Relaxed structures from a DFT study of the aqueous cleavage of the Si-N bond of Si(NH2)3-NHCH3 (a cluster model of SiCN) by HF with H3O⁺; 3 further explicit waters, its parts already together

They can include metastable forms and fragments. Learned potentials proposed many of the starting structures.

The reactants' complex (1 C, 1 F, 20 H, 4 N, 4 O and 1 Si atoms, charge +1, singlet), relaxed in B3LYP-D4 in a continuum of water:
31
pbc="F F F"
C 2.525 0.048 -0.774
N 1.159 0.085 -0.169
Si 0.116 1.493 -0.662
N 0.767 2.806 0.14
N -1.491 0.914 -0.075
N -0.064 1.725 -2.307
F -1.423 -0.052 2.346
O -2.218 -1.125 -1.884
O 1.143 0.098 2.636
O -0.175 -2.375 -0.591
O -1.382 -2.585 1.798
H 3.056 -0.832 -0.391
H 2.439 -0.018 -1.866
H 3.072 0.959 -0.5
H 1.254 0.089 0.881
H 0.529 3.765 -0.101
H 1.241 2.733 1.039
H -2.182 1.675 -0.081
H -1.88 0.161 -0.7
H 0.634 2.208 -2.869
H -0.727 1.2 -2.874
H 0.683 -0.828 -0.379
H -1.477 0.522 0.928
H -3.061 -1.579 -1.728
H -1.526 -1.73 -1.524
H 0.145 0.075 2.646
H 1.389 0.949 3.029
H -0.573 -2.555 0.306
H 0.318 -3.171 -0.838
H -0.883 -3.034 2.496
H -1.408 -1.623 2.066

The products' complex (1 C, 1 F, 20 H, 4 N, 4 O and 1 Si atoms, charge +1, singlet), relaxed in B3LYP-D4 in a continuum of water:
31
pbc="F F F"
C 1.632 2.745 0.351
N 2.057 1.426 0.832
Si -0.882 -0.568 -1.211
N 0.784 -0.901 -0.319
N 0.007 0.886 -2.18
N -1.719 -1.95 -0.097
F -1.214 0.563 0.059
O -0.428 -1.723 -2.394
O -2.376 -0.209 -1.984
O 0.417 -2.217 2.356
O -0.694 0.284 2.734
H 0.535 2.82 0.405
H 1.922 2.863 -0.705
H 2.061 3.589 0.919
H -1.092 -1.838 -3.088
H 1.254 -0.021 0.034
H 1.447 -1.374 -0.939
H -0.346 0.92 -3.14
H -0.187 1.801 -1.763
H -2.6 -2.243 -0.528
H -1.151 -2.796 0.004
H -2.91 0.456 -1.529
H -0.929 0.461 1.799
H 3.075 1.343 0.782
H -1.947 -1.631 0.85
H 0.028 -1.344 2.605
H 1.815 1.316 1.819
H 1.251 -2.266 2.846
H 0.699 -1.496 0.521
H 1.026 0.808 -2.251
H -1.537 0.295 3.212

An intermediate (1 C, 1 F, 20 H, 4 N, 4 O and 1 Si atoms, charge +1, singlet), relaxed in B3LYP-D4 in a continuum of water:
31
pbc="F F F"
C 0.185 0.007 -2.823
N 0.687 -0.094 -1.433
Si -0.519 0.342 0.078
N -1.791 0.535 1.57
N -0.769 -1.597 0.334
N -0.346 2.119 -0.16
F -1.868 0.269 -0.953
O 1.669 -2.887 -0.821
O 2.518 -1.879 1.562
O 0.812 0.192 1.179
O -1.519 3.565 1.84
H -0.239 1.004 -2.99
H -0.596 -0.745 -2.983
H 1.007 -0.163 -3.533
H 1.105 -1.026 -1.316
H -2.72 0.16 1.354
H -1.924 1.527 1.811
H -0.744 -1.866 1.322
H -1.671 -1.908 -0.035
H 0.617 2.456 -0.186
H -0.795 2.456 -1.013
H 1.478 0.549 -1.328
H -0.046 -2.177 -0.122
H 2.094 -2.667 0.046
H 1.597 -3.853 -0.847
H -1.472 0.073 2.426
H 3.421 -1.529 1.584
H 1.196 1.027 1.48
H 1.932 -1.085 1.452
H -1.068 3.108 1.059
H -2.234 4.089 1.447

An intermediate (1 C, 1 F, 20 H, 4 N, 4 O and 1 Si atoms, charge +1, singlet), relaxed in B3LYP-D4 in a continuum of water:
31
pbc="F F F"
C -0.751 -0.204 -2.338
N -0.583 -0.39 -0.868
Si 1.066 0.123 -0.168
N 1.738 -1.671 -0.581
N 0.358 1.903 0.167
N 2.227 0.786 -1.216
F -1.657 2.184 2.03
O 1.178 -0.272 1.417
O -2.901 0.737 0.325
O 0.149 1.097 3.464
O -0.723 -3.157 0.047
H -0.634 0.857 -2.587
H 0.007 -0.789 -2.875
H -1.753 -0.543 -2.631
H -0.746 -1.389 -0.638
H 1.823 -1.87 -1.584
H 2.671 -1.806 -0.178
H 0.026 2.36 -0.69
H -0.427 1.967 0.856
H 2.337 1.781 -1.39
H 2.911 0.239 -1.73
H 1.133 -2.406 -0.188
H 0.71 1.795 3.835
H -1.382 0.092 -0.391
H -1.081 -3.868 -0.507
H -2.495 1.294 1.053
H -3.375 0.024 0.778
H -0.597 1.573 2.987
H 0.835 0.304 2.156
H 1.095 2.513 0.538
H -1.159 -3.263 0.907

An intermediate (1 C, 1 F, 20 H, 4 N, 4 O and 1 Si atoms, charge +1, singlet), relaxed in B3LYP-D4 in a continuum of water:
31
pbc="F F F"
C 0.41 -0.074 2.692
N -0.575 -0.528 1.668
Si -0.899 0.66 0.251
N -0.327 2.245 0.486
N -2.598 1.175 1.137
N -1.785 -0.071 -1.004
F 1.205 -2 -1.413
O 0.7 0.159 -0.448
O 1.961 1.548 -2.242
O 0.212 -3.112 0.733
O 2.318 -0.837 -3.506
H 0.035 0.829 3.187
H 1.362 0.148 2.196
H 0.555 -0.872 3.432
H -1.446 -0.769 2.153
H 0.613 2.539 0.24
H -0.878 3.007 0.867
H -3.265 0.402 1.236
H -2.461 1.561 2.078
H -2.797 -0.052 -1.09
H -1.336 -0.478 -1.818
H 1.391 2.123 -2.776
H 2.156 0.76 -2.815
H -0.25 -1.448 1.288
H 0.646 -2.814 -0.108
H 1.151 0.791 -1.1
H 0.881 -0.807 -0.841
H 0.925 -3.488 1.27
H 1.945 -1.365 -2.753
H 3.236 -1.133 -3.598
H -3.086 1.902 0.6

An intermediate (1 C, 1 F, 20 H, 4 N, 4 O and 1 Si atoms, charge +1, singlet), relaxed in B3LYP-D4 in a continuum of water:
31
pbc="F F F"
C -2.028 -1.48 -1.609
N -1.531 -0.776 -0.403
Si -0.31 0.751 -0.55
N -1.454 1.659 -1.431
N 0.963 -0.264 -1.179
N 0.942 2.295 -0.601
F -2.274 1.172 2.612
O -0.351 0.856 1.133
O 1.957 0.914 2.458
O -0.154 -2.648 1.401
O 2.294 -1.37 1.011
H -2.664 -2.327 -1.315
H -2.614 -0.794 -2.233
H -1.183 -1.86 -2.197
H 2.28 0.094 2.011
H -2.375 1.321 -1.69
H -1.29 2.6 -1.777
H 1.691 0.179 -1.739
H 1.911 -0.974 0.174
H 0.53 3.122 -0.156
H 1.815 2.107 -0.096
H -1.064 -1.466 0.217
H -2.341 -0.461 0.141
H 3.11 -1.822 0.749
H 1.21 2.577 -1.55
H 0.773 -2.328 1.319
H 2.578 1.611 2.2
H -0.13 -3.568 1.098
H -1.498 1.04 2.001
H 0.702 -1.133 -1.642
H 0.502 0.973 1.64

An intermediate (1 C, 1 F, 20 H, 4 N, 4 O and 1 Si atoms, charge +1, singlet), relaxed in B3LYP-D4 in a continuum of water:
31
pbc="F F F"
C -1.22 2.89 -0.557
N -0.442 1.901 0.232
Si 0.717 0.63 -0.695
N 1.034 -0.182 1.02
N -0.834 -0.499 -0.952
N 1.758 -0.801 -1.503
F 0.393 1.282 -2.21
O 2.098 1.604 -0.437
O -1.694 -0.008 2.174
O 0.965 -3.028 0.289
O -1.386 -2.311 1.051
H -1.789 3.538 0.124
H -1.915 2.368 -1.225
H -0.534 3.5 -1.156
H -1.086 1.401 0.869
H 1.852 0.241 1.468
H 1.21 -1.2 0.957
H -1.688 0.054 -1.069
H -1.058 -1.214 -0.195
H 1.575 -0.886 -2.508
H 2.76 -0.608 -1.409
H 0.239 -0.082 1.673
H 1.367 -3.694 0.865
H 0.178 2.423 0.86
H 2.297 2.21 -1.163
H -1.805 -0.061 3.133
H -1.68 -0.967 1.826
H 1.594 -1.732 -1.082
H 0.008 -2.887 0.622
H -0.758 -1.031 -1.825
H -2.156 -2.85 0.821
